Relaxed surfaces of Ge4Te3Se (P2/c)

Miller indices refer to the conventional cell with roughly a = 7.3 Å, b = 8.6 Å, c = 7.3 Å, beta = 109.7°. A slab's termination, or an adsorbate's site, needn't be the most stable one. Unless it was free, the lattice is the bulk crystal's, which may come from another functional.

A (010) slab with O added as an adsorbate (8 Ge, 1 O, 2 Se and 6 Te atoms), relaxed in RPBE with the first 8 atoms held:
17
Lattice="7.3479 0 0 -2.6036 6.8826 0 0 0 21.0897" pbc="T T F"
Te -1.953 5.162 5.916
Se 3.023 1.721 6.095
Ge 0.545 3.446 6.263
Ge 2.897 6.877 6.263
Ge 1.915 0.083 7.761
Ge 4.131 3.359 7.761
Te -0.651 1.721 8.091
Te 1.721 5.162 8.153
Te 3.004 1.801 10.806
Te 5.292 5.125 10.831
Ge 4.858 0.042 11.871
Ge 0.247 4.013 11.881
Ge 1.223 0.406 12.412
Ge 3.414 3.965 12.705
Te 6.212 2.034 13.486
Se 0.471 6.014 13.598
O 4.527 3.182 13.892

A (010) slab with O added as an adsorbate (8 Ge, 1 O, 2 Se and 6 Te atoms), relaxed in RPBE with the first 8 atoms held:
17
Lattice="7.3479 0 0 -2.6036 6.8826 0 0 0 21.0897" pbc="T T F"
Te -1.953 5.162 5.916
Se 3.023 1.721 6.095
Ge 0.545 3.446 6.263
Ge 2.897 6.877 6.263
Ge 1.915 0.083 7.761
Ge 4.131 3.359 7.761
Te -0.651 1.721 8.091
Te 1.721 5.162 8.153
Te 2.984 1.647 10.641
Te -1.875 5.253 10.651
Ge 5.231 0.27 11.477
Ge 0.2 3.637 11.485
Ge 3.706 3.814 12.254
Ge 1.216 0.444 12.585
Se 1.306 5.471 13.076
Te 5.797 2.355 13.351
O -0.176 6.503 13.671

A (010) slab with O added as an adsorbate (8 Ge, 1 O, 2 Se and 6 Te atoms), relaxed in RPBE with the first 8 atoms held:
17
Lattice="7.3479 0 0 -2.6036 6.8826 0 0 0 21.0897" pbc="T T F"
Te -1.953 5.162 5.916
Se 3.023 1.721 6.095
Ge 0.545 3.446 6.263
Ge 2.897 6.877 6.263
Ge 1.915 0.083 7.761
Ge 4.131 3.359 7.761
Te -0.651 1.721 8.091
Te 1.721 5.162 8.153
Te 3.019 1.715 10.65
Te -1.934 5.187 10.667
Ge 5.303 0.052 11.044
Ge 0.422 3.634 11.054
Ge 1.378 0.323 12.467
Ge 3.892 3.672 12.489
Se 1.779 5.138 12.681
Te 6.559 1.824 12.923
O -0.416 6.69 13.843

A (010) slab (8 Ge, 2 Se and 6 Te atoms), relaxed in RPBE with the first 8 atoms held:
16
Lattice="7.3479 0 0 -2.6036 6.8826 0 0 0 21.0897" pbc="T T F"
Te -1.953 5.162 5.916
Se 3.023 1.721 6.095
Ge 0.545 3.446 6.263
Ge 2.897 6.877 6.263
Ge 1.915 0.083 7.761
Ge 4.131 3.359 7.761
Te -0.651 1.721 8.091
Te 1.721 5.162 8.153
Te 2.712 2.004 13.125
Te 5.083 5.442 13.122
Ge 0.568 0.94 14.619
Ge 2.88 4.425 14.56
Ge 4.146 0.924 15.296
Ge -0.747 4.486 15.295
Se -0.566 6.809 16.507
Te 4.371 3.395 16.709

A (010) slab with CO added as an adsorbate (1 C, 8 Ge, 1 O, 2 Se and 6 Te atoms), relaxed in RPBE with the first 8 atoms held:
18
Lattice="7.3479 0 0 -2.6036 6.8826 0 0 0 21.0897" pbc="T T F"
Te -1.953 5.162 5.916
Se 3.023 1.721 6.095
Ge 0.545 3.446 6.263
Ge 2.897 6.877 6.263
Ge 1.915 0.083 7.761
Ge 4.131 3.359 7.761
Te -0.651 1.721 8.091
Te 1.721 5.162 8.153
Te 3.04 1.699 10.613
Te -1.924 5.159 10.634
Ge 5.406 0.027 11.012
Ge 0.472 3.536 11.018
Ge 1.695 0.105 12.499
Ge 3.965 3.611 12.465
Se 1.793 5.117 12.635
Te -0.618 1.698 12.885
C -1.792 5.174 16.461
O -1.445 5.22 17.545

A (010) slab with O added as an adsorbate (8 Ge, 1 O, 2 Se and 6 Te atoms), relaxed in RPBE with the first 8 atoms held:
17
Lattice="7.3479 0 0 -2.6036 6.8826 0 0 0 21.0897" pbc="T T F"
Te -1.953 5.162 5.916
Se 3.023 1.721 6.095
Ge 0.545 3.446 6.263
Ge 2.897 6.877 6.263
Ge 1.915 0.083 7.761
Ge 4.131 3.359 7.761
Te -0.651 1.721 8.091
Te 1.721 5.162 8.153
Te 3.27 1.581 10.421
Te 5.111 5.19 10.507
Ge -0.014 3.764 11.228
Ge 2.727 6.813 11.448
Ge 1.832 0.41 12.561
Ge 3.631 2.918 12.903
Se 1.109 5.397 12.906
Te 6.367 1.849 13.191
O 2.559 1.671 13.721

A (010) slab with O added as an adsorbate (8 Ge, 1 O, 2 Se and 6 Te atoms), relaxed in RPBE with the first 8 atoms held:
17
Lattice="7.3479 0 0 -2.6036 6.8826 0 0 0 21.0897" pbc="T T F"
Te -1.953 5.162 5.916
Se 3.023 1.721 6.095
Ge 0.545 3.446 6.263
Ge 2.897 6.877 6.263
Ge 1.915 0.083 7.761
Ge 4.131 3.359 7.761
Te -0.651 1.721 8.091
Te 1.721 5.162 8.153
Te 3.582 1.374 10.811
Te 5.037 5.404 10.842
Ge -0.016 3.939 11.577
Ge 2.942 6.816 12.013
Ge 2.104 0.467 13.169
Ge 3.828 3.037 13.201
Se 1.383 5.288 13.346
Te 6.561 2.008 13.544
O 2.893 1.788 14.183

A (010) slab with O added as an adsorbate (8 Ge, 1 O, 2 Se and 6 Te atoms), relaxed in RPBE with the first 8 atoms held:
17
Lattice="7.3479 0 0 -2.6036 6.8826 0 0 0 21.0897" pbc="T T F"
Te -1.953 5.162 5.916
Se 3.023 1.721 6.095
Ge 0.545 3.446 6.263
Ge 2.897 6.877 6.263
Ge 1.915 0.083 7.761
Ge 4.131 3.359 7.761
Te -0.651 1.721 8.091
Te 1.721 5.162 8.153
Te 3.026 1.673 10.639
Te -1.918 5.161 10.649
Ge 5.39 0.124 11.013
Ge 0.361 3.494 11.015
Ge 3.71 3.782 12.322
Ge 1.626 0.134 12.574
Se 1.677 5.179 12.61
Te 6.699 1.702 12.927
O 4.434 3.257 13.751

A (010) slab with O added as an adsorbate (8 Ge, 1 O, 2 Se and 6 Te atoms), relaxed in RPBE with the first 8 atoms held:
17
Lattice="7.3479 0 0 -2.6036 6.8826 0 0 0 21.0897" pbc="T T F"
Te -1.953 5.162 5.916
Se 3.023 1.721 6.095
Ge 0.545 3.446 6.263
Ge 2.897 6.877 6.263
Ge 1.915 0.083 7.761
Ge 4.131 3.359 7.761
Te -0.651 1.721 8.091
Te 1.721 5.162 8.153
Te 3.031 1.389 10.48
Te -1.903 5.108 10.874
Ge 5.6 0.003 11.242
Ge 0.853 3.711 11.403
O 2.798 2.961 11.812
Ge 1.756 0.088 12.558
Te -0.564 1.791 13.028
Ge 4.006 3.934 12.983
Se 1.819 5.51 13.11

A (010) slab with O added as an adsorbate (8 Ge, 1 O, 2 Se and 6 Te atoms), relaxed in RPBE with the first 8 atoms held:
17
Lattice="7.3479 0 0 -2.6036 6.8826 0 0 0 21.0897" pbc="T T F"
Te -1.953 5.162 5.916
Se 3.023 1.721 6.095
Ge 0.545 3.446 6.263
Ge 2.897 6.877 6.263
Ge 1.915 0.083 7.761
Ge 4.131 3.359 7.761
Te -0.651 1.721 8.091
Te 1.721 5.162 8.153
Te 2.563 3.193 13.187
Te 5.435 0.2 13.453
O -1.197 6.678 13.706
Ge 0.752 1.284 14.613
Ge -0.147 5.601 14.736
Ge 4.126 1.932 14.93
Ge 2.557 5.003 15.281
Te 5.171 3.959 16.289
Se 2.784 0.693 16.537
